Relaxed structures from a DFT study of a Si dangling bond (backed by three C) near the interface of SiO2 on the polar faces of 4H-SiC

They can include metastable forms and reference structures, such as a clean host or a free molecule. Learned potentials proposed many of the starting structures, and made any amorphous part.

A reaction's end (C91H9O63Si120, charge -1), relaxed in HSE06:
283
Lattice="11.0972 0 0 -0.4268 11.089 0 -0.8096 0.6209 25.9901" pbc="T T T"
C 4.063 4.633 0.503
C 4.94 1.632 0.647
C 3.17 7.623 0.626
C 7.969 1.047 0.732
C 0.973 5.299 0.723
C 6.158 6.862 0.702
C 8.276 9.031 0.7
C 10.855 0.113 0.769
C 1.891 2.38 0.762
C 10.019 3.051 0.793
C 7.037 3.89 0.778
C 9.188 6.067 0.803
C 0.186 8.289 0.804
C 5.31 9.816 0.78
C 2.322 10.56 0.762
Si 3.632 2.896 1.236
Si 2.755 5.85 1.173
Si 5.74 5.128 1.295
Si 7.857 7.321 1.348
Si 4.879 8.085 1.333
Si 1.898 8.818 1.346
Si 7.038 10.326 1.274
Si 1.464 0.661 1.385
Si 6.602 2.175 1.353
Si 0.612 3.578 1.389
Si 8.742 4.319 1.392
Si -0.222 6.584 1.438
Si 9.985 9.499 1.379
Si 4.039 11.042 1.364
Si 9.637 1.364 1.502
C 2.755 5.842 3.12
C 6.599 2.15 3.233
C 3.626 2.897 3.158
C 5.732 5.11 3.19
C 7.88 7.318 3.227
C 4.881 8.071 3.211
C 1.91 8.804 3.228
C 7.039 10.312 3.187
C 4.04 11.035 3.237
C 1.473 0.667 3.259
C 9.607 1.387 3.331
C 0.624 3.608 3.261
C 8.741 4.356 3.259
C -0.217 6.571 3.286
C 10.004 9.52 3.256
Si 5.314 3.386 3.841
Si 2.347 4.125 3.821
Si 4.452 6.34 3.821
Si 1.502 7.071 3.85
Si 6.596 8.571 3.832
Si 6.176 0.428 3.86
Si 3.19 1.177 3.855
Si 0.216 1.894 3.921
Si 8.303 2.632 3.889
Si 10.45 4.843 3.891
Si 7.442 5.594 3.851
Si 9.586 7.803 3.887
Si 3.611 9.306 3.864
Si 0.623 10.024 3.88
Si 8.731 10.749 3.899
C 6.176 0.415 5.745
C 5.318 3.379 5.734
C 2.35 4.124 5.724
C 7.448 5.595 5.736
C 4.458 6.342 5.718
C 1.5 7.072 5.738
C 6.595 8.564 5.726
C 3.19 1.171 5.75
C 0.207 1.896 5.788
C 8.303 2.63 5.762
C 10.449 4.848 5.763
C 9.59 7.806 5.762
C 3.612 9.302 5.751
C 0.627 10.027 5.767
C 8.73 10.752 5.773
Si 1.487 0.667 6.401
Si 9.585 1.394 6.383
Si 6.591 2.136 6.373
Si 3.618 2.891 6.382
Si 0.647 3.628 6.379
Si 8.734 4.36 6.369
Si 5.735 5.111 6.355
Si 2.768 5.843 6.381
Si -0.209 6.578 6.37
Si 7.87 7.327 6.358
Si 4.889 8.065 6.368
Si 1.913 8.796 6.388
Si 10.017 9.529 6.398
Si 7.02 10.276 6.393
Si 4.043 11.024 6.386
C 9.583 1.39 8.247
C 6.587 2.126 8.247
C 0.652 3.63 8.248
C 8.738 4.357 8.237
C 5.733 5.112 8.228
C -0.204 6.582 8.237
C 7.867 7.334 8.225
C 1.485 0.67 8.28
C 3.619 2.884 8.271
C 2.765 5.841 8.268
C 4.892 8.063 8.254
C 1.913 8.796 8.27
C 10.019 9.534 8.274
C 7.02 10.279 8.277
C 4.042 11.02 8.273
Si 10.048 3.106 8.844
Si 6.998 3.859 8.827
Si 9.17 6.116 8.821
Si 7.88 0.918 8.91
Si 4.888 1.651 8.933
Si 1.916 2.401 8.921
Si 4.04 4.607 8.912
Si 1.06 5.348 8.915
Si 6.17 6.831 8.883
Si 3.193 7.564 8.918
Si 0.206 8.299 8.906
Si 8.304 9.045 8.9
Si 5.313 9.782 8.916
Si 2.338 10.523 8.913
Si -0.657 11.265 8.905
C 10.06 3.093 10.697
C 6.991 3.848 10.67
C 9.172 6.123 10.658
C 7.885 0.922 10.812
C 4.888 1.649 10.849
C 1.913 2.41 10.817
C 4.045 4.608 10.799
C 1.058 5.343 10.812
C 6.172 6.83 10.772
C 3.199 7.566 10.81
C 0.201 8.295 10.786
C 8.302 9.044 10.787
C 5.315 9.782 10.812
C 2.333 10.524 10.786
C -0.662 11.273 10.788
Si 8.741 4.36 11.08
Si 1.482 0.673 11.4
Si 9.595 1.427 11.445
Si 6.611 2.165 11.438
Si 5.772 5.091 11.376
Si -0.239 6.564 11.425
Si 7.891 7.294 11.381
Si 1.903 8.787 11.44
Si 10.024 9.538 11.393
Si 7.025 10.278 11.429
Si 3.609 2.904 11.486
Si 0.612 3.628 11.454
Si 2.765 5.848 11.473
Si 4.901 8.056 11.458
Si 4.024 10.997 11.468
C 8.747 4.337 12.8
C 1.479 0.678 13.254
C 5.826 5.078 13.252
C 2.804 5.846 13.335
C -0.284 6.53 13.296
C 7.901 7.269 13.272
C 1.89 8.802 13.283
C 10.024 9.556 13.257
C 7.025 10.279 13.313
C 9.589 1.452 13.413
C 6.627 2.177 13.363
C 3.592 2.914 13.435
C 0.571 3.631 13.4
C 4.919 8.052 13.39
C 4.029 10.982 13.385
Si 10.2 4.808 13.833
Si 7.642 5.433 13.773
Si 9.608 7.803 13.836
Si 6.174 0.43 13.944
Si 3.167 1.147 13.94
Si 8.361 2.882 13.854
Si 5.351 3.414 13.939
Si 4.545 6.287 13.9
Si 6.659 8.522 13.943
Si 0.638 10.031 13.875
Si 8.738 10.773 13.912
Si 0.233 1.879 13.976
Si 2.266 4.206 14.019
Si 3.548 9.215 14.014
Si 1.427 7.075 14.127
C 8.714 4.394 15.111
O 4.809 6.163 15.533
O 9.514 7.954 15.464
O 0.668 10.223 15.52
O 8.726 10.524 15.546
O 6.073 0.455 15.564
O 2.956 1.034 15.573
O 0.425 1.662 15.64
O 5.505 3.624 15.573
O 6.975 8.575 15.577
O 3.371 8.994 15.649
O 2.057 4.411 15.652
Si 8.472 9.013 16.104
Si 1.532 0.551 16.195
H 8.69 4.433 16.195
Si 5.184 4.914 16.497
H -0.053 6.197 16.452
H -0.339 5.662 16.892
Si 6.209 0.753 17.126
H 10.393 1.76 17.059
Si 2.404 5.133 17.063
O 2.456 6.741 17.092
Si 3.054 8.243 17.063
O 7.438 1.78 17.326
O 3.892 4.585 17.409
O 6.278 5.264 17.635
O 4.877 1.47 17.725
O 8.732 8.956 17.676
O 4.503 8.194 17.787
O 1.224 11.504 17.801
O 10.014 1.562 17.926
O 6.045 10.414 17.855
O 2.06 9.095 18.03
O 1.526 4.578 18.314
Si 8.604 2.164 18.369
O 8.71 3.784 18.512
Si 5.553 9.069 18.616
O 8.928 6.49 18.719
Si 8.37 7.999 18.916
Si 1.476 10.319 18.902
O 6.761 8.076 19.025
Si 4.548 2.216 19.125
Si 5.861 5.036 19.221
O 2.988 2.593 19.286
O 5.473 3.483 19.412
Si 8.673 5.08 19.483
Si 1.889 3.711 19.635
O 0.07 10.027 19.641
H 4.816 5.939 19.692
O 8.186 1.462 19.77
O 4.865 9.551 19.986
O 7.197 5.227 20.124
O 2.511 10.655 20.131
O 0.525 3.022 20.178
O 9.032 8.613 20.244
O 4.966 1.158 20.264
O 9.766 4.858 20.648
Si 4.056 10.763 20.646
Si 10.09 9.694 20.793
O 2.439 4.652 20.87
Si 8.681 1.167 21.267
Si -0.518 3.606 21.278
O 9.256 10.982 21.308
O 9.545 2.463 21.73
O 1.063 6.696 21.755
O -0.242 9.007 22.05
O 7.354 0.938 22.193
Si 1.659 5.242 22.164
O 4.513 10.69 22.204
O 0.411 4.223 22.477
Si 0.2 7.635 22.748
Si 5.625 11.529 23.045
O 9.98 6.791 23.214
O 2.535 5.491 23.504
O 5.23 1.569 23.832
O 1.15 7.926 24.034
O 8.839 4.462 24.119
O 4.125 3.7 24.233
O 9.764 2.034 24.331
O 5.075 5.996 24.314
O 3.936 8.186 24.276
O 6.677 8.249 24.294
O 2.384 10.119 24.342
O 8.713 10.381 24.349
O 6.168 10.651 24.277
O 0.004 11.251 24.344
O 2.634 1.583 24.374
Si 9.599 5.877 24.482
Si 3.681 5.173 24.608
Si 4.088 2.203 24.753
Si 5.318 7.516 24.827
Si 2.441 8.564 24.768
Si 7.314 9.679 24.837
Si 1.504 11.325 24.913
Si 9.636 11.63 24.899
Si 8.803 3.122 25.062
O 7.453 2.144 25.346
O -0.091 5.67 25.301
O 8.56 6.763 25.361
H 0.999 3.009 25.658
H 6.257 4.498 25.674
H -0.643 8.865 25.7
H 4.471 10.449 25.678
